Relaxed point defects in Sb8Se9S3 (P-1)

Each is one defect in a periodic cell, named by the atoms that it adds and removes. Nearby atoms may have rearranged, and its site needn't be the most stable one. Unless it was free, the lattice is the bulk crystal's, which may come from another functional.

One S vacancy (S11Sb32Se36), relaxed in r2SCAN+rVV10:
79
Lattice="3.9864 -0.0752 11.9269 7.8904 11.5431 -0.0121 -0.0153 23.0802 -0.0109" pbc="T T T"
Sb 2.933 9.639 0.293
Sb 2.924 21.028 0.343
Sb 6.928 21.148 0.336
Sb 6.946 32.612 0.389
S 2.992 15.883 0.538
Se 6.93 15.737 0.617
Se 6.823 27.368 0.577
Sb 4.615 29.108 1.342
S 0.967 10.846 1.386
S 1.025 22.333 1.397
Se 4.945 10.907 1.542
Se 4.926 22.445 1.53
Sb 4.804 17.553 1.641
Sb 0.953 6.41 1.781
Sb 0.877 17.79 1.771
Se 2.955 8.058 2.485
Se 2.954 19.495 2.521
Se 6.848 19.547 2.483
Se 6.829 31.026 2.49
Se 4.989 13.71 3.442
Se 8.902 13.651 3.423
Se 8.889 25.209 3.413
Se 4.97 25.252 3.447
Sb 3.013 11.92 4.211
Sb 3.007 23.452 4.207
Sb 6.904 11.811 4.274
Sb 6.898 23.366 4.258
Se 3.013 5.079 4.44
Se 2.998 16.606 4.441
Se 6.952 16.639 4.379
Se 6.921 28.18 4.381
Se 8.925 21.505 5.32
Se 8.909 33.048 5.338
S 4.971 10.119 5.414
S 4.976 21.652 5.4
Sb 8.911 15.253 5.544
Sb 4.985 15.263 5.602
Sb 4.972 26.807 5.61
Sb 8.882 26.789 5.554
Sb 6.941 7.681 6.313
Sb 3.014 19.249 6.336
Sb 6.943 19.228 6.291
Sb 3.039 7.692 6.365
S 6.951 12.855 6.497
S 6.945 24.403 6.483
Se 3.004 1.453 6.584
Se 2.994 13.01 6.569
Se 4.976 17.864 7.512
Se 8.923 17.888 7.474
Se 8.92 29.441 7.46
Se 4.988 6.321 7.557
Sb 5.028 11.145 7.647
Sb 5.012 22.679 7.631
Sb 8.916 11.046 7.711
Sb 8.904 22.578 7.685
Se 6.937 20.783 8.448
Se 3.027 9.307 8.491
Se 6.936 9.263 8.47
Se 3.024 20.846 8.48
Se 4.994 14.956 9.433
Se 8.939 14.951 9.381
Se 8.878 26.539 9.396
Se 5.097 3.449 9.501
Sb 10.978 16.66 10.144
Sb 10.922 28.221 10.074
Sb 7.064 16.907 10.261
Se 6.95 23.549 10.324
Se 6.919 12.094 10.415
Sb 7.12 5.444 10.543
S 10.853 23.684 10.531
S 10.918 12.159 10.562
S 8.928 30.311 11.222
Se 4.974 7.227 11.277
Se 4.97 18.715 11.293
S 8.897 18.548 11.356
Sb 8.915 24.927 11.516
Sb 4.973 1.81 11.559
Sb 4.921 13.411 11.584
Sb 8.987 13.498 11.608

As in place of one Se atom (AsS12Sb32Se35, charge +1), relaxed in r2SCAN+rVV10:
80
Lattice="3.9864 -0.0752 11.9269 7.8904 11.5431 -0.0121 -7.9058 11.5371 0.0012" pbc="T T T"
Sb -4.975 9.549 0.316
Sb -0.939 9.522 0.396
Sb 2.943 9.625 0.358
Sb -0.99 21.144 0.358
S 2.951 15.935 0.539
Se -0.974 4.276 0.564
S 2.954 4.402 0.556
Se -0.992 15.791 0.613
S -6.913 10.806 1.391
S 0.989 10.817 1.436
Se -2.974 10.911 1.529
Sb -3.038 6.123 1.637
Se 4.934 10.99 1.594
Sb 1.019 6.202 1.718
Sb -3.038 17.654 1.666
Sb 0.963 17.772 1.717
Se -1.015 7.946 2.517
Se 2.969 8.007 2.507
Se -1.037 19.532 2.469
Se 2.944 19.553 2.488
Se 1.123 2.03 3.432
Se 5.473 14.102 3.386
Se -2.956 13.717 3.474
Se 0.99 13.669 3.484
As -1.239 4.59 4.097
Sb -4.816 11.808 4.23
Sb -1.024 11.924 4.24
Sb 6.956 11.938 4.209
Se 2.909 5.037 4.411
Sb 2.91 11.829 4.367
Se -1.029 16.636 4.396
Se 2.883 16.641 4.42
Se 1.079 10.088 5.319
S 4.916 10.09 5.439
Se 1.002 21.449 5.359
S -2.892 10.087 5.479
Sb 0.906 3.608 5.576
Sb -3.008 15.311 5.637
Sb 0.92 15.295 5.621
Sb 4.806 15.675 5.924
Sb 3.003 7.709 6.287
Sb 6.879 7.712 6.274
Sb -0.982 7.832 6.307
Sb 2.893 19.443 6.285
S 6.976 12.828 6.5
S -0.982 12.87 6.518
Se 2.993 1.385 6.591
Se 2.97 13.002 6.66
Se 0.956 6.304 7.333
Se 0.987 17.945 7.448
Se 4.923 6.323 7.503
Se 4.988 17.931 7.479
Sb 4.97 11.052 7.694
Sb 8.817 11.109 7.695
Sb -2.932 11.188 7.696
Sb 1.033 11.209 7.739
Se -0.925 9.271 8.439
Se 6.893 9.226 8.467
Se 2.954 9.289 8.467
Se 3 20.859 8.489
Se 1.033 3.449 9.399
Se 4.998 3.461 9.422
Se 1.018 14.979 9.419
Se 4.998 15.008 9.431
Sb 3.002 5.263 10.121
Sb 7.02 5.339 10.243
Sb 2.964 16.796 10.178
Sb 7.01 16.871 10.227
Se -0.944 12.05 10.378
Se 6.963 12.07 10.394
S 2.998 12.16 10.522
S 10.883 12.181 10.524
S 1.032 7.069 11.331
Se 4.989 7.221 11.287
S 1.019 18.564 11.337
Se 4.949 18.758 11.273
Sb 4.936 1.904 11.553
Sb 1.057 13.397 11.592
Sb 4.936 13.45 11.551
Sb 8.954 13.459 11.593

As in place of one Se atom (AsS12Sb32Se35, charge -1), loosely relaxed in r2SCAN+rVV10:
80
Lattice="3.9864 -0.0752 11.9269 7.8904 11.5431 -0.0121 -7.9058 11.5371 0.0012" pbc="T T T"
Sb -4.97 9.525 0.32
Sb -0.961 21.076 0.343
Sb -0.956 9.534 0.393
Sb 2.913 9.552 0.368
S 2.951 15.952 0.519
Se -0.994 4.265 0.643
S 2.965 4.418 0.578
Se -1 15.815 0.574
S -6.911 10.803 1.378
S 0.979 10.79 1.448
Se -2.989 10.927 1.538
Se 4.934 10.927 1.541
Sb -3.046 6.141 1.649
Sb -3.04 17.675 1.662
Sb 0.978 17.732 1.686
Sb 0.979 6.228 1.78
Se -1.016 7.99 2.54
Se -1.012 19.527 2.473
Se 2.932 19.556 2.5
Se 2.952 8.01 2.562
Se 0.996 2.145 3.442
Se 0.979 13.693 3.43
Se -2.927 13.728 3.468
Se 4.966 13.74 3.462
Sb -0.996 11.841 4.245
Sb -4.895 11.907 4.205
Sb 2.999 11.925 4.192
Sb 6.881 11.85 4.243
Se -0.971 5.105 4.418
Se 2.953 16.624 4.441
Se -0.991 16.653 4.393
Se 2.979 5.072 4.454
Se 0.997 21.533 5.343
Se 1.017 9.994 5.351
S -2.95 10.135 5.422
S 4.942 10.167 5.415
Sb 0.984 3.71 5.597
Sb -2.942 15.274 5.637
Sb 0.965 15.26 5.582
Sb 4.938 15.289 5.642
Sb -0.959 7.724 6.276
Sb 3.013 7.745 6.334
Sb 6.911 7.713 6.275
Sb 2.978 19.309 6.317
S -0.972 12.856 6.492
S 6.919 12.876 6.487
Se 2.979 1.467 6.569
Se 2.962 13.022 6.562
Se 4.962 6.35 7.529
Se 1.02 6.39 7.476
Se 0.99 17.941 7.471
Se 4.95 17.905 7.487
Sb 0.971 11.089 7.717
Sb 8.862 11.094 7.708
Sb -2.91 11.161 7.661
Sb 4.982 11.179 7.662
Se 6.898 9.276 8.442
Se -0.991 9.267 8.452
Se 2.993 9.328 8.479
Se 2.98 20.867 8.471
As 5.012 14.947 9.316
Se 1.038 3.424 9.417
Se 1.001 14.971 9.403
Se 4.993 3.509 9.451
Sb 3.074 16.667 10.053
Sb 6.888 16.726 10.125
Sb 2.952 5.288 10.217
Sb 7.049 5.382 10.284
Se 6.968 12.04 10.401
Se -0.956 12.076 10.374
S 2.989 12.167 10.529
S 10.896 12.189 10.513
Se 4.962 7.215 11.329
Se 4.963 18.756 11.265
S 1.081 7.14 11.403
S 0.95 18.671 11.401
Sb 4.938 13.508 11.521
Sb 4.938 1.927 11.553
Sb 1.062 13.399 11.584
Sb 8.943 13.403 11.593

As in place of one Se atom (AsS12Sb32Se35, charge +3), loosely relaxed in r2SCAN+rVV10:
80
Lattice="3.9864 -0.0752 11.9269 7.8904 11.5431 -0.0121 -7.9058 11.5371 0.0012" pbc="T T T"
Sb -5.082 9.823 0.137
Sb -0.941 9.458 0.189
Sb 2.988 9.544 0.209
S 2.974 4.468 0.538
S 2.961 15.782 0.549
Se -0.988 4.297 0.6
Se -0.844 15.914 0.755
As 0.717 17.78 0.928
S 0.981 10.753 1.252
Se -3.035 10.933 1.377
S -6.93 11.017 1.359
Se 5.035 10.869 1.466
Sb -3.125 17.676 1.631
Sb -3.069 6.228 1.677
Sb 0.981 6.254 1.747
Se -0.86 19.508 1.871
Se -1.043 8.021 2.424
Se 2.965 8.064 2.455
Se -4.756 8.272 2.499
Se 1.002 2.165 3.395
Se 0.959 13.571 3.399
Se -2.945 13.684 3.421
Se 4.947 13.722 3.395
Sb 1.085 18.444 3.456
Sb -1.018 11.776 4.212
Sb 2.993 11.826 4.172
Sb -4.905 11.886 4.188
Sb 6.896 11.911 4.187
Se 2.938 16.481 4.335
Se -1.015 16.566 4.317
Se -0.992 5.108 4.395
Se 2.989 5.093 4.393
Se 1.01 9.954 5.295
Se 0.965 21.559 5.327
S -3.013 10.109 5.415
S 4.969 10.113 5.393
Sb 0.988 3.732 5.538
Sb 0.943 15.17 5.526
Sb 5.027 15.139 5.622
Sb -3.01 15.208 5.592
Sb -1.005 7.645 6.273
Sb 2.999 7.695 6.283
Sb 6.894 7.704 6.339
S -0.993 12.815 6.445
S 6.87 12.996 6.405
Sb 2.999 19.281 6.378
Se 2.977 1.486 6.537
Se 2.964 12.973 6.502
Se 0.994 17.863 7.448
Se 4.936 6.304 7.499
Se 0.997 6.364 7.469
Se 4.93 17.868 7.531
Sb 4.937 11.133 7.617
Sb -2.894 11.192 7.609
Sb 0.964 11.023 7.674
Sb 8.863 11.079 7.683
Se -1.012 9.264 8.422
Se 2.994 9.292 8.433
Se 6.904 9.267 8.464
Se 2.939 20.883 8.466
Se 0.971 3.488 9.431
Se 4.997 3.537 9.399
Se 4.975 14.871 9.433
Se 1.108 15.006 9.441
Sb 3.037 16.637 10.137
Sb 2.996 5.363 10.159
Sb 7.103 5.442 10.206
Sb 6.974 16.721 10.244
S 2.986 12.094 10.435
Se 6.987 12.094 10.408
Se -0.893 12.158 10.38
S 3.003 0.84 10.562
S 0.979 7.028 11.313
Se 4.973 7.227 11.26
S 1.008 18.573 11.292
Sb 4.951 2.175 11.609
Sb 4.931 13.247 11.596
Sb 1.13 13.282 11.626
Sb 8.799 13.655 11.72
Sb 3.094 21.619 11.828

As in place of one Se atom (AsS12Sb32Se35, charge +2, atomic moments summing to 0.6 μB), relaxed in r2SCAN+rVV10:
80
Lattice="3.9864 -0.0752 11.9269 7.8904 11.5431 -0.0121 -7.9058 11.5371 0.0012" pbc="T T T"
Sb -0.972 9.529 0.265
Sb 2.969 9.56 0.265
Sb -5.096 9.459 0.398
S 2.936 4.268 0.454
Se -0.952 4.322 0.649
Se -0.946 15.677 0.714
S 3.033 15.817 0.683
S 1.023 10.767 1.329
S -6.956 10.906 1.387
Se -2.993 10.836 1.493
Se 4.959 10.984 1.518
Sb -2.901 17.571 1.575
Sb 1.119 6.231 1.732
Sb -2.827 6.221 1.775
Se -0.781 19.37 1.789
Sb 1.29 17.35 1.888
Se 3.113 8.023 2.442
Se -0.892 8.024 2.475
Se 2.955 19.507 2.572
Se 0.953 2.175 3.435
Se 0.944 13.691 3.429
Se -2.974 13.732 3.455
Se 4.934 13.766 3.478
Sb -4.946 11.937 4.213
Sb 2.952 11.93 4.216
Sb -1.086 11.835 4.259
Sb 6.859 11.89 4.261
Se -1.013 5.149 4.445
Se 2.942 5.13 4.421
Se -1.042 16.713 4.374
Se 2.957 16.635 4.538
Se 0.97 9.989 5.339
Se 0.967 21.526 5.323
S -2.995 10.178 5.419
S 4.895 10.151 5.42
Sb 0.969 3.752 5.579
Sb 0.917 15.249 5.576
Sb -2.978 15.349 5.601
Sb 4.957 15.253 5.674
Sb 6.886 7.727 6.306
Sb 2.949 7.771 6.347
Sb -1.031 7.696 6.359
Sb 2.967 19.262 6.374
S -1.007 12.861 6.495
S 6.891 12.904 6.494
Se 2.932 1.488 6.571
Se 2.912 13.048 6.556
Se 4.918 6.349 7.516
Se 0.965 6.387 7.518
Se 0.955 17.918 7.5
Se 4.91 17.889 7.621
Sb 0.917 11.09 7.701
Sb 8.845 11.111 7.663
Sb -2.934 11.201 7.657
Sb 4.944 11.151 7.658
Se -1.04 9.303 8.492
Se 2.953 9.333 8.486
Se 6.863 9.289 8.458
Se 2.941 20.901 8.465
Se 4.878 3.476 9.377
Se 1.115 14.934 9.42
Se 0.961 3.519 9.479
Se 5.039 14.919 9.512
Sb -0.852 16.827 10.142
Sb 3.002 5.364 10.212
Sb 3.029 16.704 10.28
Sb 6.976 16.706 10.343
Se -0.932 12.15 10.373
Se 6.992 12.087 10.389
S 2.951 0.787 10.535
S 3.03 12.099 10.523
S 0.995 18.389 11.199
Se 5.064 7.177 11.254
S 1.018 7.081 11.431
Sb 5.114 2.164 11.608
Sb 1.097 13.33 11.632
Sb 4.954 13.275 11.65
Sb 8.902 13.475 11.699
As 4.569 18.811 11.732
Sb 10.916 10.104 11.874

As in place of one Se atom (AsS24Sb64Se71, atomic moments summing to 0.6 μB), relaxed in r2SCAN+rVV10:
160
Lattice="11.8845 -0.0722 11.9203 -3.9194 11.462 11.9282 -3.904 -11.6182 11.9391" pbc="T T T"
Sb 3.007 0.409 4.23
Sb -1.001 0.357 4.283
Se 1.02 -1.544 5.358
Sb -0.978 -3.805 6.308
S -0.958 1.334 6.54
Se 2.994 1.471 6.602
Sb 0.978 -0.45 7.724
Sb 4.986 -0.359 7.659
Se -0.98 -2.264 8.485
Se 3.01 -2.205 8.499
Se -2.893 -8.066 9.446
Se -2.903 3.474 9.449
Se 1.016 3.452 9.417
Sb -0.876 -6.189 10.264
Sb -0.886 5.344 10.26
Se -0.957 0.541 10.401
Se 6.945 0.543 10.388
S 2.988 0.648 10.539
Se -2.923 -4.322 11.301
Se 4.976 -4.325 11.297
Se -2.932 7.212 11.304
S 1.028 -4.473 11.36
S 1.016 7.067 11.361
Sb -2.959 -9.636 11.579
Sb -2.969 1.908 11.584
Sb 1.05 1.898 11.608
Sb 4.931 1.908 11.574
Sb -0.967 -2.038 12.255
Sb 3.052 -2.046 12.284
Sb 6.935 -2.028 12.257
Sb -0.978 9.502 12.261
S -0.941 -7.199 12.508
S -0.946 4.336 12.505
Se 3.006 4.193 12.562
S -2.905 -0.785 13.315
S 4.994 -0.784 13.322
S -2.914 10.755 13.326
Se 1.039 -0.68 13.467
Se 8.938 -0.668 13.471
Sb 0.963 -5.486 13.603
Sb 0.956 6.055 13.603
Sb -2.915 -5.372 13.688
Sb 4.988 -5.376 13.68
Sb -2.922 6.161 13.686
Sb 4.981 6.168 13.673
Se -0.936 -3.588 14.449
Se 2.984 -3.614 14.417
Se 6.961 -3.589 14.445
Se 2.977 7.929 14.414
Se -0.945 7.95 14.451
Se -2.93 -9.44 15.401
Se 1.075 -9.415 15.399
Se -2.921 2.059 15.363
Se 1.058 2.117 15.389
Se 4.976 2.069 15.364
Se 8.984 2.167 15.419
Sb -0.895 0.314 16.138
Sb -4.918 0.228 16.192
Sb 2.988 0.232 16.196
Sb 6.998 0.331 16.164
Se 3.032 -6.495 16.326
As -4.869 -6.439 16.286
Se -4.878 5.043 16.327
Se 3.015 5.041 16.322
Se -0.906 -6.51 16.384
Se 6.985 -6.519 16.374
Se -0.929 5.017 16.377
Se 6.961 5.032 16.371
Se -2.904 -1.654 17.279
Se 5.008 -1.624 17.269
S 1.036 10.062 17.347
S 1.041 -1.492 17.351
S 8.936 -1.471 17.355
Sb 4.988 -7.888 17.505
Sb -2.934 -7.812 17.54
Sb -2.921 3.646 17.509
Sb 4.979 3.655 17.511
Sb 1.069 -7.854 17.569
Sb 1.057 3.682 17.558
Sb 8.983 3.777 17.58
Sb -4.888 -3.864 18.241
Sb 3.019 -3.891 18.234
Sb 2.991 7.644 18.235
Sb -0.891 -3.86 18.278
Sb 6.998 -3.854 18.28
Sb -0.92 7.683 18.284
Sb 6.964 7.688 18.264
S 3.038 -10.275 18.437
S -4.874 1.254 18.431
S 3.017 1.264 18.431
Se -0.937 1.398 18.507
Se 6.948 1.395 18.534
Se -2.909 -5.232 19.398
Se 5.002 -5.242 19.404
Se -2.915 6.304 19.407
Se 4.982 6.302 19.403
Se 8.94 6.299 19.448
Se 1.055 -5.266 19.465
Se 8.95 -5.263 19.455
Se 1.038 6.264 19.458
Sb -2.917 -0.531 19.634
Sb 1.105 -0.456 19.588
Sb 4.986 -0.518 19.639
Sb 8.993 -0.442 19.591
Se -4.892 -2.331 20.405
Se -0.904 -2.281 20.426
Se 3.007 -2.343 20.399
Se 6.983 -2.279 20.423
Se 2.999 9.195 20.399
Se 6.976 9.263 20.413
Se 5.008 -8.161 21.345
Se -2.898 3.376 21.342
Se 4.999 3.378 21.337
Se 1.091 -8.141 21.38
Se 1.083 3.397 21.37
Sb -0.914 -6.378 22.115
Sb 6.987 -6.373 22.103
Sb -0.919 5.161 22.108
Sb 6.976 5.166 22.101
Sb 3.112 -6.262 22.19
Sb 3.101 5.274 22.185
Se -4.869 0.454 22.317
Se 3.026 0.464 22.317
S 6.979 -10.963 22.468
S -0.926 0.57 22.465
S 6.972 0.58 22.46
Se 1.064 -4.399 23.23
S 5.015 -4.543 23.283
S 5.002 6.99 23.285
Sb 5.042 -9.715 23.538
Sb -2.864 1.817 23.528
Sb 1.018 1.831 23.503
Sb 5.031 1.823 23.529
Sb -0.866 -2.123 24.218
Sb 3.017 -2.108 24.177
Sb 7.036 -2.112 24.191
Sb 7.026 9.425 24.209
S 3.054 -7.273 24.436
S 3.04 4.26 24.428
Se 7.002 -7.424 24.49
Se -0.914 4.107 24.492
Se 6.985 4.114 24.486
S 1.08 -0.863 25.251
Se -2.875 -0.754 25.403
Se 5.024 -0.75 25.383
Sb 4.951 -5.549 25.533
Sb 4.943 5.978 25.529
Se 6.969 -3.676 26.329
Se 6.961 7.854 26.341
Se 3.055 -3.659 26.374
Se 1.069 1.986 27.289
Se 5.051 2.04 27.315
Sb -0.938 0.154 28.13
Sb 3.077 0.235 28.065
Se 1.093 -1.714 29.206
S 5.035 -1.573 29.281
Sb 5.047 3.605 29.482
Se 3.053 1.326 30.431
Sb 5.064 -0.516 31.509
Sb 1.043 -0.616 31.572

P in place of one S atom (PS11Sb32Se36, charge +1), relaxed in r2SCAN+rVV10:
80
Lattice="3.9864 -0.0752 11.9269 7.8904 11.5431 -0.0121 -7.9058 11.5371 0.0012" pbc="T T T"
Sb 3.124 9.892 0.017
Sb -4.91 9.593 0.303
Sb -0.899 21.155 0.297
Sb -0.84 9.422 0.384
S 2.987 4.364 0.533
S 2.914 15.906 0.506
Se -0.974 4.191 0.617
Se -1.044 15.878 0.652
S -6.861 10.809 1.395
Se -2.93 10.883 1.547
Se 5.014 10.951 1.523
Sb -2.953 17.572 1.494
Sb -3.105 6.023 1.657
P 1.314 10.314 1.75
Sb 0.994 17.84 1.747
Sb 0.924 6.26 1.767
Se -1.034 19.543 2.411
Se -1.14 7.878 2.487
Se 2.982 19.551 2.478
Se 2.405 8.457 2.58
Se 0.982 2.141 3.422
Se 0.962 13.654 3.402
Se 4.953 13.738 3.445
Se -2.946 13.733 3.459
Sb -4.903 11.912 4.205
Sb 2.967 11.918 4.226
Sb -1.047 11.847 4.277
Sb 6.888 11.873 4.256
Se -0.999 5.119 4.407
Se 2.948 5.144 4.369
Se 2.944 16.621 4.432
Se -1.008 16.684 4.352
Se 0.985 21.534 5.341
Se 0.991 10.024 5.411
S -2.973 10.143 5.433
S 4.932 10.125 5.436
Sb 0.984 3.751 5.549
Sb 0.943 15.246 5.542
Sb 4.925 15.266 5.614
Sb -2.983 15.364 5.583
Sb -0.991 7.711 6.321
Sb 6.898 7.737 6.296
Sb 2.979 19.282 6.333
Sb 2.975 7.799 6.357
S -0.998 12.882 6.507
S 6.915 12.899 6.483
Se 2.961 1.471 6.57
Se 2.941 13.05 6.576
Se 1.001 6.377 7.486
Se 4.931 6.357 7.509
Se 0.987 17.902 7.461
Se 4.93 17.883 7.525
Sb 8.873 11.12 7.681
Sb -2.944 11.174 7.666
Sb 4.954 11.158 7.664
Sb 0.939 11.139 7.754
Se 6.885 9.288 8.45
Se -1.004 9.285 8.465
Se 2.965 9.347 8.513
Se 2.958 20.875 8.47
Se 1.02 3.426 9.408
Se 5.008 3.416 9.433
Se 1.056 14.928 9.443
Se 4.95 15.005 9.439
Sb 2.925 16.87 10.132
Sb 3.03 5.254 10.174
Sb -0.885 16.747 10.179
Sb 7.028 16.907 10.209
Se -0.903 12.046 10.409
Se 6.905 12.103 10.429
S 3.037 0.67 10.566
S 3.06 12.125 10.689
S 1.043 18.542 11.222
S 1.018 6.969 11.338
Se 4.953 7.153 11.285
Se 4.979 18.733 11.254
Sb 5 1.891 11.6
Sb 4.938 13.568 11.574
Sb 9.046 13.553 11.625
Sb 1.062 13.351 11.682

P in place of one S atom (PS11Sb32Se36, charge +3), loosely relaxed in r2SCAN+rVV10:
80
Lattice="3.9864 -0.0752 11.9269 7.8904 11.5431 -0.0121 -7.9058 11.5371 0.0012" pbc="T T T"
Sb -5.028 9.612 0.232
Sb 2.891 9.477 0.34
Sb -1.005 9.642 0.257
Sb -0.986 21.153 0.306
S 2.912 4.357 0.527
Se -1.058 4.227 0.552
Se -0.982 15.723 0.575
S 2.908 16.009 0.568
S 1.001 10.81 1.328
S 0.947 22.335 1.384
Se -3.017 10.895 1.51
Se 4.821 10.946 1.462
Sb 0.872 6.13 1.699
Sb -3.099 6.153 1.683
Sb -3.09 17.599 1.719
Sb 0.962 17.794 1.757
Se 2.914 7.919 2.437
Se -1.025 8.001 2.369
Se -1.117 19.53 2.427
Se 2.914 19.577 2.434
Se 1.104 2.186 3.207
Se 1.071 13.649 3.405
Se -2.907 13.717 3.442
Se 5.027 13.767 3.368
Sb -4.784 11.84 4.184
Sb -0.916 11.855 4.197
Se -0.934 5.192 4.294
Sb 3.134 11.842 4.255
Se 3.047 5.176 4.432
Sb 7.041 12.243 4.365
Se -0.956 16.643 4.384
Se 2.974 16.678 4.391
Se 1.075 10.028 5.303
Se 0.983 21.424 5.274
Sb 0.854 3.522 5.394
S -2.946 10.171 5.355
S 5.056 10.18 5.403
Sb 1.021 15.237 5.528
Sb 5.043 15.345 5.485
Sb -2.946 15.323 5.596
Sb 3.027 7.625 6.28
Sb -0.937 7.697 6.273
Sb 6.963 7.693 6.278
Sb 3.029 19.241 6.27
Se 2.901 1.444 6.506
S -0.923 12.854 6.459
Se 3.066 13.02 6.57
Se 1.062 17.878 7.447
Se 4.948 6.289 7.525
Se 1.017 6.375 7.481
Se 5.007 17.859 7.48
Sb 8.937 10.915 7.622
Sb -2.876 11.214 7.584
Sb 0.99 11.165 7.641
Sb 4.932 10.971 7.68
Se -0.988 9.332 8.385
Se 6.923 9.163 8.482
Se 3.012 9.323 8.478
Se 3.005 20.857 8.462
P 6.895 13.635 8.686
Se 0.896 3.297 9.331
Se 4.951 3.415 9.426
Se 0.991 14.932 9.419
Se 5.038 14.861 9.407
Sb 6.948 5.182 10.154
Sb 3.138 5.364 10.171
Sb 2.721 16.926 10.224
Sb 6.978 17.089 10.33
Se -0.988 12.056 10.377
Se 6.967 12.106 10.392
S 2.921 12.212 10.641
S 10.893 12.174 10.565
Se 4.925 7.11 11.191
Se 4.908 18.739 11.24
S 0.982 7.053 11.306
S 1.002 18.497 11.298
Sb 4.952 1.877 11.613
Sb 0.935 13.429 11.671
Sb 9.041 13.432 11.689
Sb 4.751 13.534 11.727

P in place of one S atom (PS11Sb32Se36, atomic moments summing to 0.5 μB), loosely relaxed in r2SCAN+rVV10:
80
Lattice="3.9864 -0.0752 11.9269 7.8904 11.5431 -0.0121 -7.9058 11.5371 0.0012" pbc="T T T"
Sb -4.978 9.585 0.313
Sb -0.965 9.63 0.307
Sb 2.932 9.65 0.274
Sb -0.973 21.121 0.338
S 2.975 4.372 0.541
Se -0.998 4.229 0.616
S 2.963 15.96 0.592
Se -0.991 15.779 0.654
S -6.918 10.808 1.404
P 0.985 10.914 1.44
Se -2.995 10.93 1.539
Se 4.934 10.935 1.541
Sb -3.047 17.643 1.64
Sb -3.051 6.117 1.655
Sb 0.983 6.297 1.749
Sb 0.973 17.771 1.756
Se -0.978 8.053 2.462
Se 2.932 8.054 2.478
Se -1.047 19.529 2.458
Se 2.952 19.556 2.491
Se 0.989 2.141 3.428
Se 0.983 13.694 3.45
Se -2.941 13.74 3.46
Se 4.971 13.738 3.453
Sb 6.889 11.847 4.24
Sb -4.89 11.91 4.21
Sb 2.993 11.914 4.197
Sb -1.011 11.851 4.251
Se -0.988 5.124 4.395
Se 2.964 5.09 4.425
Se -0.984 16.657 4.398
Se 2.965 16.624 4.452
Se 0.995 9.996 5.339
Se 1.004 21.519 5.341
S 4.941 10.136 5.402
S -2.951 10.157 5.418
Sb 0.972 3.721 5.563
Sb 0.973 15.25 5.598
Sb -2.956 15.305 5.622
Sb 4.951 15.283 5.623
Sb -0.988 7.693 6.306
Sb 2.994 7.747 6.327
Sb 6.921 7.709 6.278
Sb 2.996 19.283 6.35
S -0.972 12.877 6.493
S 6.924 12.864 6.477
Se 2.964 1.478 6.566
Se 2.957 13.024 6.558
Se 4.95 6.349 7.51
Se 1.006 6.377 7.483
Se 1 17.93 7.488
Se 4.949 17.873 7.541
Sb 4.979 11.159 7.641
Sb 0.968 11.099 7.701
Sb 8.87 11.094 7.693
Sb -2.913 11.181 7.657
Se 6.893 9.277 8.433
Se -0.998 9.28 8.451
Se 2.984 9.326 8.466
Se 2.984 20.878 8.478
Se 1.009 3.431 9.42
Se 4.997 3.452 9.43
Se 1.032 14.965 9.406
Se 5.004 14.98 9.497
Sb 3.002 5.24 10.174
Sb 7.025 5.332 10.24
Sb 3.001 16.762 10.191
Sb 7.004 16.88 10.255
Se -0.955 12.064 10.402
Se 6.938 12.063 10.386
S 2.97 12.167 10.519
S 10.882 12.19 10.548
S 1.014 7.017 11.336
Se 4.968 7.18 11.262
S 1.034 18.538 11.321
Se 4.954 18.722 11.293
Sb 4.933 1.927 11.577
Sb 4.91 13.344 11.596
Sb 1.021 13.458 11.601
Sb 8.965 13.477 11.605

P in place of one S atom (PS11Sb32Se36, charge +2, atomic moments summing to 0.6 μB), loosely relaxed in r2SCAN+rVV10:
80
Lattice="3.9864 -0.0752 11.9269 7.8904 11.5431 -0.0121 -7.9058 11.5371 0.0012" pbc="T T T"
Sb -4.931 9.55 0.303
Sb 2.928 9.579 0.314
Sb -0.975 21.105 0.332
Sb -0.926 9.562 0.367
S 2.997 4.329 0.537
S 2.979 15.935 0.549
Se -0.97 4.22 0.631
Se -0.969 15.782 0.612
S -6.895 10.789 1.368
S 1.01 10.82 1.414
Se -2.955 10.926 1.525
Se 4.907 10.909 1.547
Sb -3.024 6.109 1.648
Sb 1.006 6.223 1.739
Sb -3.023 17.656 1.65
Sb 0.994 17.751 1.719
Se -1.031 19.501 2.448
Se -0.991 7.982 2.471
Se 2.975 8.002 2.502
Se 2.971 19.545 2.479
Se 1.116 2.332 3.342
Se 4.993 13.868 3.446
Se -2.903 13.693 3.491
Se 1.039 13.672 3.507
Sb 7.106 12.139 3.699
Sb -4.797 11.836 4.195
Sb -0.908 11.806 4.264
Se -0.977 5.224 4.384
Sb 3.097 12.057 4.356
Se 2.977 5.104 4.508
Se -1.022 16.608 4.456
Se 2.96 16.598 4.454
Se 0.946 21.324 5.161
Se 1.066 10.052 5.384
S -3.016 10.171 5.409
Sb 0.937 3.837 5.585
S 5.297 10.685 5.714
Sb -2.972 15.19 5.689
Sb 0.974 15.276 5.677
Sb 4.984 15.448 5.71
P 6.551 12.328 6.199
Sb 2.924 19.373 6.214
Sb 6.838 7.599 6.261
Sb -1.002 7.777 6.255
Sb 3.044 7.661 6.364
Se 2.832 1.414 6.538
S -0.985 12.845 6.516
Se 2.977 13.113 6.743
Se 0.972 17.951 7.434
Se 0.999 6.406 7.452
Sb 8.594 10.941 7.47
Se 4.952 17.926 7.467
Se 4.91 6.248 7.594
Sb -3.093 11.188 7.68
Sb 0.784 11.166 7.733
Sb 4.655 11.092 8.171
Se -1.097 9.304 8.441
Se 2.878 20.872 8.419
Se 6.803 9.181 8.476
Se 2.844 9.234 8.572
Se 1.032 3.417 9.396
Se 5.011 3.432 9.442
Se 1.045 14.971 9.388
Se 5.036 15.012 9.442
Sb 3.014 5.206 10.185
Sb 3.01 16.786 10.173
Sb 7.028 16.866 10.235
Sb 7.023 5.311 10.253
Se 6.994 12.041 10.373
Se -0.928 12.055 10.397
S 10.907 12.149 10.513
S 3.062 12.168 10.536
S 1.052 7.05 11.35
Se 4.982 7.162 11.28
S 1.026 18.564 11.331
Se 4.977 18.729 11.27
Sb 4.942 1.887 11.571
Sb 4.999 13.443 11.572
Sb 8.987 13.422 11.575
Sb 1.047 13.463 11.571
